Relaxed structures: TaNi2B4

Hydrostatic pressure was applied to TaNi2B4. The atoms and the lattice relaxed at each pressure.

TaNi2B4 (Immm), relaxed in SOGGA (VASP):
{"group": "Immm", "cell": {"a": 3.022, "b": 3.151, "c": 12.429}, "sites": [["B", "4i", 0, 0, 0.4264], ["B", "4j", 0, 0.5, 0.1468], ["Ni", "4j", 0, 0.5, 0.3123], ["Ta", "2a", 0, 0, 0]]}

TaNi2B4 (Immm), relaxed in r2SCAN+rVV10 (our DFT code):
{"group": "Immm", "cell": {"a": 3.024, "b": 3.174, "c": 12.439}, "sites": [["B", "4i", 0, 0, 0.4261], ["B", "4j", 0, 0.5, 0.1465], ["Ni", "4j", 0, 0.5, 0.312], ["Ta", "2a", 0, 0, 0]]}

TaNi2B4 (Immm), relaxed in HSE06 (our DFT code):
{"group": "Immm", "cell": {"a": 3.017, "b": 3.173, "c": 12.475}, "sites": [["B", "4i", 0, 0, 0.4265], ["B", "4j", 0, 0.5, 0.1463], ["Ni", "4j", 0, 0.5, 0.3127], ["Ta", "2a", 0, 0, 0]]}

TaNi2B4 (Immm), relaxed in HSE03 (our DFT code):
{"group": "Immm", "cell": {"a": 3.019, "b": 3.176, "c": 12.475}, "sites": [["B", "4i", 0, 0, 0.4264], ["B", "4j", 0, 0.5, 0.1462], ["Ni", "4j", 0, 0.5, 0.3125], ["Ta", "2a", 0, 0, 0]]}

TaNi2B4 (Immm), at 1.5 GPa, relaxed in r2SCAN (our DFT code):
{"group": "Immm", "cell": {"a": 3.023, "b": 3.175, "c": 12.439}, "sites": [["B", "4i", 0, 0, 0.4261], ["B", "4j", 0, 0.5, 0.1464], ["Ni", "4j", 0, 0.5, 0.312], ["Ta", "2a", 0, 0, 0]]}

TaNi2B4 (Immm), at 1.5 GPa, relaxed in PBEsol (our DFT code):
{"group": "Immm", "cell": {"a": 3.019, "b": 3.156, "c": 12.41}, "sites": [["B", "4i", 0, 0, 0.4263], ["B", "4j", 0, 0.5, 0.1465], ["Ni", "4j", 0, 0.5, 0.312], ["Ta", "2a", 0, 0, 0]]}

TaNi2B4 (Immm), at 1.5 GPa, relaxed in SOGGA (VASP):
{"group": "Immm", "cell": {"a": 3.017, "b": 3.145, "c": 12.41}, "sites": [["B", "4i", 0, 0, 0.4264], ["B", "4j", 0, 0.5, 0.1469], ["Ni", "4j", 0, 0.5, 0.3122], ["Ta", "2a", 0, 0, 0]]}

TaNi2B4 (Immm), at 1.5 GPa, relaxed in r2SCAN+rVV10 (our DFT code):
{"group": "Immm", "cell": {"a": 3.019, "b": 3.168, "c": 12.419}, "sites": [["B", "4i", 0, 0, 0.4261], ["B", "4j", 0, 0.5, 0.1466], ["Ni", "4j", 0, 0.5, 0.3119], ["Ta", "2a", 0, 0, 0]]}

TaNi2B4 (Immm), at 1.5 GPa, relaxed in HSE06 (our DFT code):
{"group": "Immm", "cell": {"a": 3.012, "b": 3.167, "c": 12.454}, "sites": [["B", "4i", 0, 0, 0.4264], ["B", "4j", 0, 0.5, 0.1464], ["Ni", "4j", 0, 0.5, 0.3127], ["Ta", "2a", 0, 0, 0]]}

TaNi2B4 (Immm), at 1.5 GPa, relaxed in HSE03 (our DFT code):
{"group": "Immm", "cell": {"a": 3.014, "b": 3.17, "c": 12.454}, "sites": [["B", "4i", 0, 0, 0.4264], ["B", "4j", 0, 0.5, 0.1463], ["Ni", "4j", 0, 0.5, 0.3124], ["Ta", "2a", 0, 0, 0]]}

TaNi2B4 (Immm), at 3 GPa, relaxed in r2SCAN (our DFT code):
{"group": "Immm", "cell": {"a": 3.018, "b": 3.169, "c": 12.419}, "sites": [["B", "4i", 0, 0, 0.4261], ["B", "4j", 0, 0.5, 0.1465], ["Ni", "4j", 0, 0.5, 0.312], ["Ta", "2a", 0, 0, 0]]}

TaNi2B4 (Immm), at 3 GPa, relaxed in PBEsol (our DFT code):
{"group": "Immm", "cell": {"a": 3.015, "b": 3.15, "c": 12.391}, "sites": [["B", "4i", 0, 0, 0.4263], ["B", "4j", 0, 0.5, 0.1466], ["Ni", "4j", 0, 0.5, 0.312], ["Ta", "2a", 0, 0, 0]]}

TaNi2B4 (Immm), at 3 GPa, relaxed in SOGGA (VASP):
{"group": "Immm", "cell": {"a": 3.013, "b": 3.139, "c": 12.391}, "sites": [["B", "4i", 0, 0, 0.4264], ["B", "4j", 0, 0.5, 0.147], ["Ni", "4j", 0, 0.5, 0.3122], ["Ta", "2a", 0, 0, 0]]}

TaNi2B4 (Immm), at 3 GPa, relaxed in r2SCAN+rVV10 (our DFT code):
{"group": "Immm", "cell": {"a": 3.014, "b": 3.162, "c": 12.4}, "sites": [["B", "4i", 0, 0, 0.4261], ["B", "4j", 0, 0.5, 0.1466], ["Ni", "4j", 0, 0.5, 0.3119], ["Ta", "2a", 0, 0, 0]]}

TaNi2B4 (Immm), at 3 GPa, relaxed in HSE06 (our DFT code):
{"group": "Immm", "cell": {"a": 3.008, "b": 3.161, "c": 12.433}, "sites": [["B", "4i", 0, 0, 0.4264], ["B", "4j", 0, 0.5, 0.1465], ["Ni", "4j", 0, 0.5, 0.3127], ["Ta", "2a", 0, 0, 0]]}

TaNi2B4 (Immm), at 3 GPa, relaxed in HSE03 (our DFT code):
{"group": "Immm", "cell": {"a": 3.009, "b": 3.164, "c": 12.433}, "sites": [["B", "4i", 0, 0, 0.4264], ["B", "4j", 0, 0.5, 0.1464], ["Ni", "4j", 0, 0.5, 0.3124], ["Ta", "2a", 0, 0, 0]]}

TaNi2B4 (Immm), at 4.5 GPa, relaxed in r2SCAN (our DFT code):
{"group": "Immm", "cell": {"a": 3.014, "b": 3.163, "c": 12.4}, "sites": [["B", "4i", 0, 0, 0.4261], ["B", "4j", 0, 0.5, 0.1465], ["Ni", "4j", 0, 0.5, 0.3119], ["Ta", "2a", 0, 0, 0]]}

TaNi2B4 (Immm), at 4.5 GPa, relaxed in PBEsol (our DFT code):
{"group": "Immm", "cell": {"a": 3.01, "b": 3.144, "c": 12.372}, "sites": [["B", "4i", 0, 0, 0.4263], ["B", "4j", 0, 0.5, 0.1466], ["Ni", "4j", 0, 0.5, 0.3119], ["Ta", "2a", 0, 0, 0]]}

TaNi2B4 (Immm), at 4.5 GPa, relaxed in SOGGA (VASP):
{"group": "Immm", "cell": {"a": 3.008, "b": 3.133, "c": 12.372}, "sites": [["B", "4i", 0, 0, 0.4264], ["B", "4j", 0, 0.5, 0.147], ["Ni", "4j", 0, 0.5, 0.3121], ["Ta", "2a", 0, 0, 0]]}

TaNi2B4 (Immm), at 4.5 GPa, relaxed in r2SCAN+rVV10 (our DFT code):
{"group": "Immm", "cell": {"a": 3.01, "b": 3.156, "c": 12.381}, "sites": [["B", "4i", 0, 0, 0.4261], ["B", "4j", 0, 0.5, 0.1467], ["Ni", "4j", 0, 0.5, 0.3119], ["Ta", "2a", 0, 0, 0]]}

TaNi2B4 (Immm), at 4.5 GPa, relaxed in HSE06 (our DFT code):
{"group": "Immm", "cell": {"a": 3.003, "b": 3.155, "c": 12.413}, "sites": [["B", "4i", 0, 0, 0.4264], ["B", "4j", 0, 0.5, 0.1466], ["Ni", "4j", 0, 0.5, 0.3126], ["Ta", "2a", 0, 0, 0]]}

TaNi2B4 (Immm), at 4.5 GPa, relaxed in HSE03 (our DFT code):
{"group": "Immm", "cell": {"a": 3.005, "b": 3.158, "c": 12.413}, "sites": [["B", "4i", 0, 0, 0.4264], ["B", "4j", 0, 0.5, 0.1465], ["Ni", "4j", 0, 0.5, 0.3123], ["Ta", "2a", 0, 0, 0]]}
